Relaxed structures: Im-3m Mo(100) on R-3m LaCuO2(01-12)

7 cells of Mo(100) on 3 of LaCuO2(01-12), with [02-1] along [20-2-1]; the film is strained by +2.8% and −2.5% in the plane and +0.0% along its normal. The learned potential PET-MAD placed the film on the substrate, for up to three pairs of terminations. DFT then relaxed up to 6 Å on each side of the interface, with the rest of the substrate held and the rest of the film rigid, and the same atoms of each slab alone.

The interface (Cu18La18Mo56O36), relaxed in r2SCAN+rVV10:
128
Lattice="3.8319 6.0539 0 -7.6638 6.0539 0 0 0 43.2" pbc="T T F"
O -3.828 4.649 7.003
O 0.004 4.649 7.003
O -3.828 10.703 7.003
La -5.744 5.849 7.487
La -1.912 5.849 7.487
La 1.919 5.849 7.487
Cu 0.007 2.964 7.578
Cu -3.825 9.018 7.578
Cu 0.007 9.018 7.578
O 0.005 1.242 8.082
O -3.827 7.296 8.082
O 0.005 7.296 8.082
O -5.743 5.856 9.837
O -1.911 5.856 9.837
O 1.921 5.856 9.837
La 0 1.182 10.48
Cu -1.912 4.185 10.506
Cu 1.92 4.185 10.506
La -3.832 7.236 10.48
La 0 7.236 10.48
Cu -1.912 10.239 10.506
O -1.915 2.508 11.151
O -5.747 8.562 11.151
O -1.915 8.562 11.151
O 0 1.064 12.915
O -3.832 7.118 12.915
O 0 7.118 12.915
La -1.916 2.416 13.572
Cu -3.832 5.443 13.572
Cu 0 5.443 13.572
La -5.748 8.47 13.572
La -1.916 8.47 13.572
Cu -3.832 11.497 13.572
O -3.832 3.768 14.23
O 0 3.768 14.23
O -3.832 9.822 14.23
O -1.916 2.276 16.003
O -5.748 8.33 16.003
O -1.916 8.33 16.003
La -3.832 3.628 16.661
La 0 3.628 16.661
Cu -5.748 6.655 16.661
Cu -1.916 6.655 16.661
Cu 1.916 6.655 16.661
La -3.832 9.682 16.661
O -5.748 4.981 17.319
O -1.916 4.981 17.319
O 1.916 4.981 17.319
O -3.842 3.408 19.101
O -0.016 3.438 19.077
O -3.818 9.525 19.07
Cu -0.038 1.748 19.62
Cu -3.793 7.824 19.557
Cu -0.015 7.78 19.7
La -1.933 4.721 19.822
La 1.905 4.737 19.772
La -5.736 4.789 19.769
O -3.784 6.179 20.216
O -0.059 0.103 20.286
O -0.009 6.131 20.391
O -5.71 5.13 22.09
O 1.947 4.71 22.155
O -2.011 4.889 22.236
La -3.889 6.496 22.586
La 0.055 0.163 22.657
La 0.017 6.051 22.767
O -5.849 7.754 23.501
O -1.862 7.45 23.587
Cu 2.069 3.737 23.852
O 1.874 7.086 23.969
Cu -2.428 4.358 24.087
Cu -1.038 9.111 24.167
Mo -2.633 2.207 25.481
Mo 2.535 5.814 25.523
Mo -1.84 6.853 25.509
Mo -5.939 7.663 25.467
Mo -3.434 9.675 25.544
Mo -0.152 4.127 25.625
Mo -4.509 5.03 25.625
Mo -0.603 2.047 26.995
Mo 2.058 3.707 26.981
Mo -2.316 4.612 26.957
Mo -6.672 5.536 26.99
Mo 0.372 6.298 26.991
Mo -3.885 7.255 26.97
Mo -1.172 8.951 26.963
Mo -2.843 2.456 28.591
Mo -0.122 4.189 28.619
Mo -4.462 5.054 28.617
Mo 2.623 5.921 28.602
Mo -1.755 6.789 28.618
Mo -6.105 7.659 28.637
Mo -3.384 9.393 28.583
Mo -0.642 2.026 30.123
Mo 2.083 3.769 30.12
Mo -2.297 4.618 30.124
Mo -6.659 5.497 30.125
Mo 0.434 6.36 30.12
Mo -3.928 7.228 30.115
Mo -1.198 8.953 30.122
Mo -2.841 2.465 31.727
Mo -0.104 4.194 31.727
Mo -4.483 5.059 31.727
Mo 2.633 5.924 31.727
Mo -1.746 6.789 31.727
Mo -6.126 7.654 31.727
Mo -3.389 9.383 31.727
Mo -0.65 2.034 33.26
Mo 2.087 3.764 33.26
Mo -2.292 4.628 33.26
Mo -6.672 5.493 33.26
Mo 0.445 6.358 33.26
Mo -3.935 7.223 33.26
Mo -1.198 8.953 33.26
Mo -2.839 2.465 34.919
Mo -0.102 4.195 34.919
Mo -4.481 5.059 34.919
Mo 2.635 5.924 34.919
Mo -1.744 6.789 34.919
Mo -6.124 7.654 34.919
Mo -3.387 9.384 34.919
Mo -0.643 2.033 36.272
Mo 2.094 3.763 36.272
Mo -2.285 4.628 36.272
Mo -6.664 5.492 36.272
Mo 0.452 6.357 36.272
Mo -3.927 7.222 36.272
Mo -1.19 8.952 36.272

The strained slab of Im-3m Mo(100) alone (Mo56), relaxed in r2SCAN+rVV10:
56
Lattice="3.8319 6.0539 0 -7.6638 6.0539 0 0 0 24" pbc="T T F"
Mo -0.185 4.158 6.701
Mo -4.408 5.027 6.702
Mo 2.733 6.005 6.693
Mo -1.636 6.949 6.676
Mo -6.121 7.627 6.718
Mo 0.881 8.294 6.677
Mo -3.49 9.23 6.692
Mo 2.071 3.724 8.048
Mo -2.296 4.593 8.046
Mo -6.66 5.465 8.045
Mo -0.642 2.016 8.067
Mo 0.432 6.297 8.087
Mo -3.947 7.17 8.069
Mo -1.189 8.945 8.088
Mo -2.846 2.428 9.69
Mo -0.108 4.158 9.722
Mo -4.484 5.03 9.723
Mo 2.644 5.894 9.705
Mo -1.743 6.761 9.691
Mo -6.127 7.622 9.698
Mo -3.402 9.348 9.704
Mo -0.652 1.999 11.22
Mo 2.083 3.734 11.212
Mo -2.295 4.593 11.211
Mo -6.673 5.453 11.212
Mo 0.441 6.319 11.222
Mo -3.938 7.188 11.22
Mo -1.198 8.921 11.222
Mo -2.843 2.431 12.825
Mo -0.106 4.161 12.825
Mo -4.485 5.026 12.825
Mo 2.631 5.891 12.825
Mo -1.748 6.755 12.825
Mo -6.127 7.62 12.825
Mo -3.39 9.35 12.825
Mo -0.652 2.001 14.357
Mo 2.085 3.73 14.357
Mo -2.294 4.595 14.357
Mo -6.674 5.46 14.357
Mo 0.443 6.325 14.357
Mo -3.937 7.19 14.357
Mo -1.199 8.919 14.357
Mo -2.841 2.432 16.016
Mo -0.104 4.161 16.016
Mo -4.483 5.026 16.016
Mo 2.633 5.891 16.016
Mo -1.746 6.756 16.016
Mo -6.126 7.621 16.016
Mo -3.388 9.35 16.016
Mo -0.645 2 17.369
Mo 2.092 3.73 17.369
Mo -2.287 4.594 17.369
Mo -6.666 5.459 17.369
Mo 0.45 6.324 17.369
Mo -3.929 7.189 17.369
Mo -1.192 8.919 17.369
